Relaxed surfaces of Sr2GeN2 (P42/mbc)

Miller indices refer to the conventional cell with roughly a = 11.8 Å, c = 5.4 Å. A slab's termination, or an adsorbate's site, needn't be the most stable one. Unless it was free, the lattice is the bulk crystal's, which may come from another functional.

A (001) slab (16 Ge, 32 N and 32 Sr atoms), relaxed in r2SCAN:
80
Lattice="11.7679 0 0 0 11.7679 0 0 0 23.4799" pbc="T T F"
Ge 4.106 2.909 7.633
Ge 9.99 2.975 7.633
Ge 1.778 8.793 7.633
Ge 7.662 8.859 7.633
Sr 7.642 0.315 7.718
Sr 0.91 1.562 7.712
Sr 6.794 4.322 7.712
Sr 1.758 5.569 7.718
Sr 10.01 6.199 7.718
Sr 4.974 7.446 7.712
Sr 10.858 10.206 7.712
Sr 4.126 11.453 7.718
N 10.183 1.134 7.797
N 5.703 1.96 7.825
N 11.587 3.924 7.825
N 4.299 4.75 7.797
N 7.469 7.018 7.797
N 0.181 7.844 7.825
N 6.065 9.808 7.825
N 1.585 10.634 7.797
N 3.928 0.126 10.379
Sr 10.205 0.958 10.395
N 1.167 1.566 10.366
Ge 3.01 1.764 10.388
Sr 6.133 1.793 10.408
Sr 0.249 4.091 10.408
Ge 8.894 4.12 10.388
N 7.051 4.318 10.366
Sr 4.321 4.926 10.395
N 9.812 5.758 10.379
N 1.956 6.01 10.379
Sr 7.446 6.842 10.395
N 4.717 7.45 10.366
Ge 2.874 7.648 10.388
Sr 11.519 7.677 10.408
Sr 5.635 9.975 10.408
Ge 8.758 10.004 10.388
N 10.601 10.202 10.366
Sr 1.563 10.81 10.395
N 7.84 11.642 10.379
Sr 7.677 0.249 13.071
N 10.202 1.167 13.114
Sr 0.958 1.563 13.085
N 5.758 1.956 13.101
Ge 4.12 2.874 13.092
Ge 10.004 3.01 13.092
N 11.642 3.928 13.101
Sr 6.842 4.321 13.085
N 4.318 4.717 13.114
Sr 1.793 5.635 13.071
Sr 9.975 6.133 13.071
N 7.45 7.051 13.114
Sr 4.926 7.446 13.085
N 0.126 7.84 13.101
Ge 1.764 8.758 13.092
Ge 7.648 8.894 13.092
N 6.01 9.812 13.101
Sr 10.81 10.205 13.085
N 1.566 10.601 13.114
Sr 4.091 11.519 13.071
N 3.924 0.181 15.655
N 1.134 1.585 15.683
N 7.018 4.299 15.683
N 9.808 5.703 15.655
N 1.96 6.065 15.655
N 4.75 7.469 15.683
N 10.634 10.183 15.683
N 7.844 11.587 15.655
Sr 10.206 0.91 15.768
Ge 2.975 1.778 15.847
Sr 6.199 1.758 15.762
Sr 0.315 4.126 15.762
Ge 8.859 4.106 15.847
Sr 4.322 4.974 15.768
Sr 7.446 6.794 15.768
Sr 11.453 7.642 15.762
Ge 2.909 7.662 15.847
Sr 5.569 10.01 15.762
Ge 8.793 9.99 15.847
Sr 1.562 10.858 15.768

A (110) slab (16 Ge, 32 N and 32 Sr atoms), relaxed in r2SCAN:
80
Lattice="5.3866 0 0 0 16.6423 0 0 0 30.4892" pbc="T T F"
Ge 2.693 9.249 7.684
Ge 0 15.714 7.684
Sr 0 2.778 7.961
Sr 2.693 5.544 7.961
N 2.693 11.014 8.302
N 0 13.949 8.302
Sr 0 11.419 8.397
Sr 2.693 13.545 8.397
N 2.693 2.957 8.46
N 0 5.364 8.46
N 0 0.297 9.115
N 2.693 8.024 9.115
Sr 2.693 0.525 9.26
Sr 0 7.796 9.26
Ge 2.693 3.409 10.27
Ge 0 4.913 10.27
Sr 2.693 10.069 10.669
Sr 0 14.894 10.669
N 0 10.288 10.761
N 2.693 14.675 10.761
N 2.693 1.908 11.378
N 0 6.413 11.378
Sr 0 1.782 11.535
Sr 2.693 6.539 11.535
Ge 0 11.719 11.953
Ge 2.693 13.245 11.953
Sr 0 8.757 12.844
Sr 2.693 16.206 12.844
N 2.693 8.613 13.029
N 0 16.35 13.029
Sr 2.693 3.082 13.802
Sr 0 5.239 13.802
N 0 11.199 13.759
N 2.693 13.765 13.759
N 0 2.681 13.978
N 2.693 5.64 13.978
Sr 2.693 11.033 14.17
Sr 0 13.931 14.17
Ge 0 0.869 14.478
Ge 2.693 7.452 14.478
Ge 2.693 0.869 16.012
Ge 0 7.452 16.012
Sr 0 11.033 16.319
Sr 2.693 13.931 16.319
N 2.693 2.681 16.511
N 0 5.64 16.511
Sr 0 3.082 16.688
Sr 2.693 5.239 16.688
N 2.693 11.199 16.73
N 0 13.765 16.73
N 0 8.613 17.46
N 2.693 16.35 17.46
Sr 2.693 8.757 17.646
Sr 0 16.206 17.646
Ge 2.693 11.719 18.536
Ge 0 13.245 18.536
Sr 2.693 1.782 18.955
Sr 0 6.539 18.955
N 0 1.908 19.111
N 2.693 6.413 19.111
N 2.693 10.288 19.728
N 0 14.675 19.728
Sr 0 10.069 19.82
Sr 2.693 14.894 19.82
Ge 0 3.409 20.219
Ge 2.693 4.913 20.219
Sr 0 0.525 21.229
Sr 2.693 7.796 21.229
N 2.693 0.297 21.374
N 0 8.024 21.374
N 0 2.957 22.029
N 2.693 5.364 22.029
Sr 2.693 11.419 22.092
Sr 0 13.545 22.092
N 0 11.014 22.187
N 2.693 13.949 22.187
Sr 2.693 2.778 22.528
Sr 0 5.544 22.528
Ge 0 9.249 22.805
Ge 2.693 15.714 22.805
